Relaxed structures from a DFT study of the reaction WCl4* → WCl3* + Cl* (further dissociation; following WCl5 → WCl4* + Cl*; the grafted W is bonded to four W of the surface) on bare W(110)

They can include metastable forms and reference structures, such as a clean host or a free molecule. Learned potentials proposed many of the starting structures, and made any amorphous part.

A slab (Cl5W65, net moment 0.3 μB), relaxed in r2SCAN+rVV10 with the first 32 atoms held:
70
Lattice="10.9511 0 0 -3.6504 10.3248 0 0 0 22.5" pbc="T T F"
W 0.913 1.291 6
W 3.65 1.291 6
W 6.388 1.291 6
W 9.126 1.291 6
W 0 3.872 6
W 2.738 3.872 6
W 5.475 3.872 6
W 8.213 3.872 6
W -0.913 6.453 6
W 1.825 6.453 6
W 4.563 6.453 6
W 7.301 6.453 6
W -1.825 9.034 6
W 0.913 9.034 6
W 3.65 9.034 6
W 6.388 9.034 6
W 0 0 8.235
W 2.738 0 8.235
W 5.476 0 8.235
W 8.213 0 8.235
W -0.913 2.581 8.235
W 1.825 2.581 8.235
W 4.563 2.581 8.235
W 7.301 2.581 8.235
W -1.825 5.162 8.235
W 0.913 5.162 8.235
W 3.65 5.162 8.235
W 6.388 5.162 8.235
W -2.738 7.744 8.235
W 0 7.744 8.235
W 2.738 7.744 8.235
W 5.475 7.744 8.235
W 0.917 1.293 10.48
W 3.636 1.297 10.49
W 6.374 1.276 10.457
W 9.124 1.283 10.471
W 5.485 3.847 10.479
W -0.006 3.879 10.483
W 2.75 3.875 10.479
W 8.204 3.899 10.474
W -0.905 6.455 10.47
W 1.822 6.451 10.466
W 4.565 6.456 10.477
W 7.313 6.465 10.468
W -1.826 9.041 10.492
W 0.906 9.035 10.481
W 3.663 9.026 10.477
W 6.369 9.039 10.475
W -0.911 2.594 12.584
W 0.9 5.153 12.63
W 3.595 5.18 12.602
W -0.008 7.731 12.634
W 2.727 7.736 12.626
W -2.719 7.752 12.593
W 1.808 10.31 12.596
W 10.937 0.021 12.659
W 7.298 2.545 12.652
W 1.811 2.599 12.669
W 4.568 2.597 12.742
W 6.378 5.203 12.656
W 5.45 7.758 12.684
W -0.866 10.291 12.67
W 4.602 10.323 12.686
W -1.823 5.162 12.77
Cl 1.506 0.9 14.585
W 6.826 3.857 14.74
Cl 7.79 1.524 14.981
Cl 5.877 6.193 14.99
Cl 4.705 2.865 15.297
Cl 8.948 4.854 15.304

A slab (Cl5W65, net moment 0.3 μB), relaxed in r2SCAN+rVV10 with the first 32 atoms held:
70
Lattice="10.9511 0 0 -3.6504 10.3248 0 0 0 22.5" pbc="T T F"
W 0.913 1.291 6
W 3.65 1.291 6
W 6.388 1.291 6
W 9.126 1.291 6
W 0 3.872 6
W 2.738 3.872 6
W 5.475 3.872 6
W 8.213 3.872 6
W -0.913 6.453 6
W 1.825 6.453 6
W 4.563 6.453 6
W 7.301 6.453 6
W -1.825 9.034 6
W 0.913 9.034 6
W 3.65 9.034 6
W 6.388 9.034 6
W 0 0 8.235
W 2.738 0 8.235
W 5.476 0 8.235
W 8.213 0 8.235
W -0.913 2.581 8.235
W 1.825 2.581 8.235
W 4.563 2.581 8.235
W 7.301 2.581 8.235
W -1.825 5.162 8.235
W 0.913 5.162 8.235
W 3.65 5.162 8.235
W 6.388 5.162 8.235
W -2.738 7.744 8.235
W 0 7.744 8.235
W 2.738 7.744 8.235
W 5.475 7.744 8.235
W 0.926 1.284 10.48
W 3.651 1.277 10.467
W 6.411 1.295 10.484
W 9.136 1.305 10.461
W 0.002 3.877 10.475
W 2.743 3.874 10.474
W 5.485 3.864 10.505
W 8.206 3.883 10.484
W 1.827 6.447 10.47
W -0.913 6.451 10.482
W 4.559 6.459 10.496
W 7.31 6.452 10.459
W -1.833 9.043 10.481
W 0.908 9.019 10.467
W 3.621 9.034 10.473
W 6.393 9.036 10.474
W -0.899 2.604 12.6
W 1.821 2.581 12.627
W 4.543 2.605 12.631
W 0.92 5.151 12.631
W 3.578 5.207 12.65
W 9.107 5.152 12.639
W -0.014 7.717 12.601
W 5.519 7.716 12.587
W 8.211 7.719 12.628
W 4.603 10.323 12.641
W 2.717 0.013 12.679
W 5.446 0.006 12.665
W 6.423 5.148 12.684
W -3.622 10.303 12.692
W 7.354 2.549 12.772
W 2.746 7.742 12.76
Cl 4.835 4.319 14.559
W 3.23 10.266 14.74
Cl 5.76 10.074 14.946
Cl 4.384 0.135 15.013
Cl 7.246 2.248 15.318
Cl 2.976 7.941 15.296

A slab (Cl5W65), relaxed in r2SCAN+rVV10 with the first 32 atoms held:
70
Lattice="10.9511 0 0 -3.6504 10.3248 0 0 0 22.5" pbc="T T F"
W 0.913 1.291 6
W 3.65 1.291 6
W 6.388 1.291 6
W 9.126 1.291 6
W 0 3.872 6
W 2.738 3.872 6
W 5.475 3.872 6
W 8.213 3.872 6
W -0.913 6.453 6
W 1.825 6.453 6
W 4.563 6.453 6
W 7.301 6.453 6
W -1.825 9.034 6
W 0.913 9.034 6
W 3.65 9.034 6
W 6.388 9.034 6
W 0 0 8.235
W 2.738 0 8.235
W 5.476 0 8.235
W 8.213 0 8.235
W -0.913 2.581 8.235
W 1.825 2.581 8.235
W 4.563 2.581 8.235
W 7.301 2.581 8.235
W -1.825 5.162 8.235
W 0.913 5.162 8.235
W 3.65 5.162 8.235
W 6.388 5.162 8.235
W -2.738 7.744 8.235
W 0 7.744 8.235
W 2.738 7.744 8.235
W 5.475 7.744 8.235
W 0.916 1.293 10.484
W 3.646 1.294 10.498
W 6.389 1.277 10.462
W 9.124 1.298 10.48
W 5.486 3.848 10.462
W -0.008 3.879 10.482
W 2.737 3.866 10.485
W 8.204 3.886 10.494
W -0.902 6.452 10.468
W 1.827 6.451 10.462
W 4.568 6.453 10.481
W 7.309 6.463 10.464
W -1.821 9.028 10.468
W 0.906 9.034 10.486
W 3.665 9.026 10.483
W 6.382 9.039 10.47
W 0.927 5.163 12.625
W 3.611 5.164 12.607
W 2.743 7.73 12.637
W -2.706 7.779 12.583
W 0.028 7.76 12.622
W 1.868 10.289 12.617
W 4.588 10.279 12.645
W 7.305 10.306 12.612
W -0.872 2.527 12.671
W 1.756 2.606 12.679
W 4.59 2.56 12.67
W 7.257 2.587 12.701
W -1.795 5.194 12.712
W 6.366 5.191 12.679
W 5.466 7.749 12.715
W -0.884 10.31 12.677
Cl 3.038 1.69 14.582
Cl 8.566 1.985 14.797
W 7.217 4.136 14.796
Cl 6.111 6.468 14.94
Cl -1.687 5.237 15.239
Cl 5.683 3.345 16.309

A slab (Cl5W65), relaxed in r2SCAN+rVV10 with the first 32 atoms held:
70
Lattice="10.9511 0 0 -3.6504 10.3248 0 0 0 22.5" pbc="T T F"
W 0.913 1.291 6
W 3.65 1.291 6
W 6.388 1.291 6
W 9.126 1.291 6
W 0 3.872 6
W 2.738 3.872 6
W 5.476 3.872 6
W 8.213 3.872 6
W -0.913 6.453 6
W 1.825 6.453 6
W 4.563 6.453 6
W 7.301 6.453 6
W -1.825 9.034 6
W 0.913 9.034 6
W 3.65 9.034 6
W 6.388 9.034 6
W 0 0 8.235
W 2.738 0 8.235
W 5.476 0 8.235
W 8.213 0 8.235
W -0.913 2.581 8.235
W 1.825 2.581 8.235
W 4.563 2.581 8.235
W 7.301 2.581 8.235
W -1.825 5.162 8.235
W 0.913 5.162 8.235
W 3.65 5.162 8.235
W 6.388 5.162 8.235
W -2.738 7.744 8.235
W 0 7.744 8.235
W 2.738 7.744 8.235
W 5.476 7.744 8.235
W 8.222 3.902 10.444
W 0.901 9.011 10.449
W 0.914 1.288 10.483
W 3.658 1.281 10.492
W 6.386 1.29 10.466
W 9.117 1.297 10.476
W 0.015 3.868 10.468
W 2.749 3.874 10.47
W 5.488 3.873 10.497
W 1.834 6.447 10.482
W -0.91 6.454 10.482
W 4.562 6.455 10.498
W 7.293 6.46 10.481
W -1.842 9.039 10.475
W 3.634 9.037 10.499
W 6.366 9.036 10.463
W -0.918 2.633 12.596
W 0.93 5.14 12.645
W -1.798 5.177 12.603
W 3.645 5.153 12.635
W -0.03 7.732 12.597
W 8.193 7.741 12.63
W 5.486 7.758 12.631
W -0.895 10.259 12.633
W 8.27 0.04 12.709
W 10.934 0.014 12.655
W 1.803 2.596 12.66
W 4.537 2.569 12.709
W 7.336 2.618 12.656
W 6.36 5.174 12.707
W 2.752 7.738 12.705
W 1.791 10.299 12.682
Cl 1.479 0.852 14.556
W 6.412 1.307 14.69
Cl 7.179 3.838 14.888
Cl 2.028 9.17 14.949
Cl 8.476 0.268 15.275
Cl 4.392 2.422 15.271

A slab (Cl5W65), relaxed in r2SCAN+rVV10 with the first 32 atoms held:
70
Lattice="10.9511 0 0 -3.6504 10.3248 0 0 0 22.5" pbc="T T F"
W 0.913 1.291 6
W 3.65 1.291 6
W 6.388 1.291 6
W 9.126 1.291 6
W 0 3.872 6
W 2.738 3.872 6
W 5.476 3.872 6
W 8.213 3.872 6
W -0.913 6.453 6
W 1.825 6.453 6
W 4.563 6.453 6
W 7.301 6.453 6
W -1.825 9.034 6
W 0.913 9.034 6
W 3.65 9.034 6
W 6.388 9.034 6
W 0 0 8.235
W 2.738 0 8.235
W 5.476 0 8.235
W 8.213 0 8.235
W -0.913 2.581 8.235
W 1.825 2.581 8.235
W 4.563 2.581 8.235
W 7.301 2.581 8.235
W -1.825 5.162 8.235
W 0.913 5.162 8.235
W 3.65 5.162 8.235
W 6.388 5.162 8.235
W -2.738 7.744 8.235
W 0 7.744 8.235
W 2.738 7.744 8.235
W 5.476 7.744 8.235
W 8.222 3.888 10.447
W 0.895 9.023 10.447
W 0.903 1.296 10.494
W 3.649 1.298 10.506
W 6.398 1.283 10.47
W 9.129 1.302 10.488
W 0.019 3.866 10.486
W 2.746 3.871 10.496
W 5.476 3.866 10.491
W 1.837 6.446 10.483
W -0.91 6.454 10.478
W 4.554 6.467 10.472
W 7.29 6.461 10.463
W -1.84 9.042 10.463
W 3.633 9.028 10.491
W 6.373 9.035 10.453
W 0.859 5.188 12.628
W 6.377 5.2 12.616
W 9.109 5.197 12.592
W 5.5 7.716 12.628
W 8.193 7.748 12.618
W -0.052 7.753 12.593
W -3.629 10.322 12.644
W -0.9 10.279 12.642
W 5.428 0.008 12.674
W 4.644 2.541 12.73
W -0.922 2.618 12.666
W 1.786 2.624 12.747
W 7.272 2.632 12.681
W 3.628 5.174 12.672
W 2.745 7.697 12.671
W 4.63 10.284 12.698
Cl 1.472 0.78 14.595
W 6.932 0.897 14.588
Cl 3.354 3.547 14.598
Cl 8.571 2.77 14.904
Cl 2.04 9.055 14.883
Cl 5.204 9.793 15.224

A slab (Cl5W65), relaxed in r2SCAN+rVV10 with the first 32 atoms held:
70
Lattice="10.9511 0 0 -3.6504 10.3248 0 0 0 22.5" pbc="T T F"
W 0.913 1.291 6
W 3.65 1.291 6
W 6.388 1.291 6
W 9.126 1.291 6
W 0 3.872 6
W 2.738 3.872 6
W 5.476 3.872 6
W 8.213 3.872 6
W -0.913 6.453 6
W 1.825 6.453 6
W 4.563 6.453 6
W 7.301 6.453 6
W -1.825 9.034 6
W 0.913 9.034 6
W 3.65 9.034 6
W 6.388 9.034 6
W 0 0 8.235
W 2.738 0 8.235
W 5.476 0 8.235
W 8.213 0 8.235
W -0.913 2.581 8.235
W 1.825 2.581 8.235
W 4.563 2.581 8.235
W 7.301 2.581 8.235
W -1.825 5.162 8.235
W 0.913 5.162 8.235
W 3.65 5.162 8.235
W 6.388 5.162 8.235
W -2.738 7.744 8.235
W 0 7.744 8.235
W 2.738 7.744 8.235
W 5.476 7.744 8.235
W 8.228 3.897 10.431
W 0.922 1.289 10.483
W 3.657 1.274 10.503
W 6.37 1.296 10.479
W 9.129 1.285 10.479
W 0.014 3.871 10.456
W 2.747 3.866 10.472
W 5.487 3.874 10.499
W 1.832 6.448 10.472
W 4.564 6.441 10.471
W -0.911 6.458 10.476
W 7.285 6.463 10.482
W -1.843 9.041 10.488
W 0.907 9.027 10.458
W 3.64 9.044 10.496
W 6.368 9.036 10.48
W -0.905 2.616 12.606
W 1.761 2.594 12.648
W 7.373 2.601 12.636
W 0.919 5.131 12.635
W -1.785 5.163 12.597
W 3.631 5.168 12.631
W -2.7 7.704 12.619
W -0.008 7.733 12.612
W 2.725 7.713 12.615
W -0.905 10.241 12.64
W 8.18 0.085 12.687
W 6.354 5.221 12.676
W 5.49 7.741 12.667
W 7.264 10.318 12.72
W 4.523 2.586 12.761
W 1.813 10.293 12.761
Cl 1.532 0.873 14.571
W 6.075 1.765 14.627
Cl 5.724 9.379 14.608
Cl 7.14 4.074 14.83
Cl 4.094 3.001 15.325
Cl 1.843 9.902 15.328

A slab (Cl5W65), relaxed in r2SCAN+rVV10 with the first 32 atoms held:
70
Lattice="10.9511 0 0 -3.6504 10.3248 0 0 0 22.5" pbc="T T F"
W 0.913 1.291 6
W 3.65 1.291 6
W 6.388 1.291 6
W 9.126 1.291 6
W 0 3.872 6
W 2.738 3.872 6
W 5.476 3.872 6
W 8.213 3.872 6
W -0.913 6.453 6
W 1.825 6.453 6
W 4.563 6.453 6
W 7.301 6.453 6
W -1.825 9.034 6
W 0.913 9.034 6
W 3.65 9.034 6
W 6.388 9.034 6
W 0 0 8.235
W 2.738 0 8.235
W 5.476 0 8.235
W 8.213 0 8.235
W -0.913 2.581 8.235
W 1.825 2.581 8.235
W 4.563 2.581 8.235
W 7.301 2.581 8.235
W -1.825 5.162 8.235
W 0.913 5.162 8.235
W 3.65 5.162 8.235
W 6.388 5.162 8.235
W -2.738 7.744 8.235
W 0 7.744 8.235
W 2.738 7.744 8.235
W 5.476 7.744 8.235
W 3.624 1.264 10.439
W 0.901 1.298 10.497
W 6.385 1.285 10.482
W 9.118 1.292 10.494
W 0.009 3.878 10.461
W 2.742 3.876 10.469
W 5.479 3.882 10.473
W 8.209 3.873 10.492
W 1.844 6.445 10.481
W 4.579 6.44 10.487
W -0.902 6.455 10.465
W 7.304 6.456 10.465
W -1.836 9.031 10.491
W 0.914 9.032 10.477
W 3.648 9.021 10.466
W 6.37 9.037 10.468
W 1.773 2.583 12.649
W 4.545 2.559 12.608
W 0.91 5.136 12.618
W -1.784 5.18 12.62
W 0.012 7.742 12.634
W -2.718 7.754 12.603
W 2.751 7.751 12.622
W 5.488 7.794 12.618
W 1.823 10.324 12.633
W 8.227 0.018 12.672
W 7.229 2.645 12.743
W 9.993 2.629 12.672
W 6.424 5.212 12.723
W -3.621 10.294 12.679
W -0.865 10.288 12.655
W 3.66 5.159 12.754
Cl 1.507 0.888 14.589
Cl 8.625 1.656 14.59
W 5.339 3.455 14.783
Cl 6.704 5.433 15.17
Cl 3.599 5.093 15.252
Cl 5.255 1.723 16.219

A slab (Cl5W65), relaxed in r2SCAN+rVV10 with the first 32 atoms held:
70
Lattice="10.9511 0 0 -3.6504 10.3248 0 0 0 22.5" pbc="T T F"
W 0.913 1.291 6
W 3.65 1.291 6
W 6.388 1.291 6
W 9.126 1.291 6
W 0 3.872 6
W 2.738 3.872 6
W 5.476 3.872 6
W 8.213 3.872 6
W -0.913 6.453 6
W 1.825 6.453 6
W 4.563 6.453 6
W 7.301 6.453 6
W -1.825 9.034 6
W 0.913 9.034 6
W 3.65 9.034 6
W 6.388 9.034 6
W 0 0 8.235
W 2.738 0 8.235
W 5.476 0 8.235
W 8.213 0 8.235
W -0.913 2.581 8.235
W 1.825 2.581 8.235
W 4.563 2.581 8.235
W 7.301 2.581 8.235
W -1.825 5.162 8.235
W 0.913 5.162 8.235
W 3.65 5.162 8.235
W 6.388 5.162 8.235
W -2.738 7.744 8.235
W 0 7.744 8.235
W 2.738 7.744 8.235
W 5.476 7.744 8.235
W 8.222 3.903 10.423
W 0.911 1.284 10.477
W 3.637 1.288 10.49
W 6.355 1.28 10.461
W 9.132 1.275 10.473
W 0.01 3.868 10.471
W 2.738 3.873 10.485
W 5.484 3.878 10.504
W 4.574 6.448 10.467
W -0.906 6.461 10.473
W 1.828 6.46 10.476
W 7.288 6.457 10.486
W -1.836 9.036 10.489
W 0.91 9.039 10.468
W 3.644 9.043 10.491
W 6.372 9.029 10.478
W -0.906 2.629 12.621
W 7.388 2.572 12.583
W -1.821 5.152 12.601
W 0.854 5.183 12.65
W 3.59 5.217 12.635
W -2.719 7.702 12.616
W -0.004 7.746 12.636
W 2.71 7.737 12.612
W -0.865 10.258 12.635
W 10.946 0.003 12.696
W 8.215 0.051 12.658
W 1.733 2.603 12.726
W 4.538 2.593 12.723
W 5.486 7.72 12.655
W 5.475 0.028 12.756
W 6.367 5.149 12.763
Cl 1.541 0.783 14.585
W 6.151 2.392 14.634
Cl 3.16 3.663 14.58
Cl 5.724 9.365 14.611
Cl 5.838 0.133 15.312
Cl 6.358 4.635 15.357
